Relaxed crystal structures

Li2CrO3 (Cm), relaxed in r2SCAN+U:
{"group": "Cm", "cell": {"a": 5.072, "b": 2.965, "c": 13.464, "beta": 91.13}, "sites": [["Li", "2a", 0, 0, 0], ["Li", "2a", 0.0195, 0, 0.2808], ["Li", "2a", 0.311, 0, 0.6452], ["Li", "2a", 0.3399, 0, 0.1413], ["Cr", "2a", 0.6555, 0, 0.8234], ["Cr", "2a", 0.9678, 0, 0.47], ["O", "2a", 0.301, 0, 0.3903], ["O", "2a", 0.3245, 0, 0.9035], ["O", "2a", 0.637, 0, 0.5501], ["O", "2a", 0.6711, 0, 0.0861], ["O", "2a", 0.6786, 0, 0.1996], ["O", "2a", 0.9869, 0, 0.7445]]}

Li2CrO3 (Immm), relaxed in r2SCAN+U:
{"group": "Immm", "cell": {"a": 2.869, "b": 3.796, "c": 8.887}, "sites": [["Cr", "2a", 0, 0, 0], ["O", "2d", 0.5, 0, 0.5], ["O", "4j", 0.5, 0, 0.1469], ["Li", "4i", 0, 0, 0.3223]]}

Li2CrO3 (R-3c), relaxed in r2SCAN+U:
{"group": "R-3c", "cell": {"a": 4.815, "c": 14.021}, "sites": [["Cr", "6b", 0, 0, 0], ["Li", "12c", 0, 0, 0.1751], ["O", "18e", 0.3581, 0, 0.25]]}

Li2CrO3 (P-1), relaxed in r2SCAN+U:
{"group": "P-1", "cell": {"a": 4.799, "b": 4.888, "c": 7.105, "alpha": 96.25, "beta": 95.53, "gamma": 119.32}, "sites": [["Cr", "1a", 0, 0, 0], ["Cr", "2i", 0.7742, 0.4393, 0.3249], ["Li", "2i", 0.3453, 0.6785, 0.0285], ["Li", "2i", 0.1249, 0.1156, 0.358], ["Li", "2i", 0.4606, 0.791, 0.3454], ["O", "2i", 0.7459, 0.7264, 0.1692], ["O", "2i", 0.3819, 0.0773, 0.1631], ["O", "2i", 0.0254, 0.3691, 0.1657], ["O", "1h", 0.5, 0.5, 0.5], ["O", "2i", 0.8434, 0.2046, 0.5]]}

Li2CrO3 (R3m), relaxed in r2SCAN+U:
{"group": "R3m", "cell": {"a": 2.945, "c": 40.398}, "sites": [["O", "3a", 0, 0, 0], ["Cr", "3a", 0, 0, 0.6933], ["O", "3a", 0, 0, 0.3863], ["Li", "3a", 0, 0, 0.0857], ["O", "3a", 0, 0, 0.7845], ["Cr", "3a", 0, 0, 0.4777], ["O", "3a", 0, 0, 0.1708], ["Li", "3a", 0, 0, 0.8706], ["O", "3a", 0, 0, 0.5653], ["Li", "3a", 0, 0, 0.2492], ["O", "3a", 0, 0, 0.6032], ["Li", "3a", 0, 0, 0.3011]]}

Li2CrO3 (Immm), relaxed in HSE06:
{"group": "Immm", "cell": {"a": 2.85, "b": 3.823, "c": 8.88}, "sites": [["Cr", "2a", 0, 0, 0], ["O", "2d", 0.5, 0, 0.5], ["O", "4j", 0.5, 0, 0.1441], ["Li", "4i", 0, 0, 0.3272]]}

Li2CrO3 (C2/m), relaxed in r2SCAN+U:
{"group": "C2/m", "cell": {"a": 4.953, "b": 8.385, "c": 4.932, "beta": 91.55}, "sites": [["Li", "2a", 0, 0, 0], ["Li", "2c", 0, 0, 0.5], ["Li", "4g", 0, 0.339, 0], ["Cr", "4h", 0, 0.3281, 0.5], ["O", "4i", 0.3549, 0, 0.2803], ["O", "8j", 0.1762, 0.1812, 0.7225]]}
